Relaxed point defects in Ac2S3 (Pnma)

Each is one defect in a periodic cell, named by the atoms that it adds and removes. Nearby atoms may have rearranged, and its site needn't be the most stable one. Unless it was free, the lattice is the bulk crystal's, which may come from another functional.

One S vacancy (Ac32S47, charge +2), relaxed in r2SCAN:
79
Lattice="7.8523 -8.6431 0 7.8523 8.6431 0 0 0 16.4671" pbc="T T T"
Ac 5.771 -5.399 0.755
Ac 5.758 -1.077 0.76
Ac 13.624 -1.084 0.754
Ac 5.758 3.237 0.76
S 8.875 -5.4 1.076
S 1.022 -1.083 1.076
S 8.849 -1.058 1.092
S 8.848 3.219 1.093
S 4.005 -3.246 1.821
S 11.858 -3.236 1.822
S 3.983 1.08 1.815
S 11.863 1.08 1.815
Ac 9.028 -3.218 3.324
Ac 1.203 1.08 3.32
Ac 9.029 5.377 3.325
Ac 9.032 1.08 3.353
S 6.746 -5.392 3.629
S 6.707 -1.058 3.637
S 14.599 -1.09 3.628
S 6.707 3.22 3.637
S 10.651 -5.367 4.623
S 2.798 -1.115 4.623
S 10.683 -1.084 4.617
S 10.685 3.243 4.617
Ac 5.1 -3.236 4.864
Ac 5.072 1.081 4.931
Ac 12.97 1.081 4.85
Ac 5.1 5.399 4.863
S 7.916 -3.147 6.417
S 8.005 1.08 6.417
S 7.915 5.308 6.418
S 8.014 -7.563 6.474
S 5.018 -5.395 7.14
S 12.87 -1.089 7.14
S 4.816 -0.941 7.325
S 4.812 3.094 7.331
Ac 9.589 -5.271 7.413
Ac 1.738 -1.212 7.413
Ac 9.806 -1.074 7.483
Ac 9.805 3.233 7.483
Ac 6.358 1.078 8.944
Ac 5.986 -3.221 8.99
Ac 13.888 1.079 8.973
Ac 5.985 5.38 8.988
S 10.771 -3.231 9.33
S 10.769 1.08 9.324
S 10.771 5.391 9.332
S 7.896 -5.445 9.983
S 7.894 7.604 9.983
S 7.837 -1.157 10.075
S 7.836 3.316 10.073
S 4.831 1.08 11.513
Ac 10.609 -1.052 11.606
Ac 10.608 3.21 11.606
Ac 10.579 -5.267 11.693
Ac 2.728 -1.218 11.693
S 5.066 -3.281 11.846
S 12.929 1.081 11.835
S 5.065 5.439 11.845
S 1.14 1.079 12.798
S 8.927 1.079 12.839
S 8.944 -3.191 12.884
S 8.943 5.35 12.885
Ac 6.633 -1.073 13.099
Ac 6.634 3.234 13.099
Ac 6.668 -5.417 13.163
Ac 14.518 -1.065 13.162
S 3.812 -1.1 14.601
S 3.813 3.26 14.599
S 11.693 -1.067 14.656
S 11.694 3.228 14.656
S 6.759 1.08 15.333
S 6.806 -3.22 15.375
S 14.695 1.081 15.376
S 6.806 5.38 15.376
Ac 9.914 -3.22 15.744
Ac 2.069 1.081 15.703
Ac 9.907 1.081 15.712
Ac 9.914 5.379 15.745
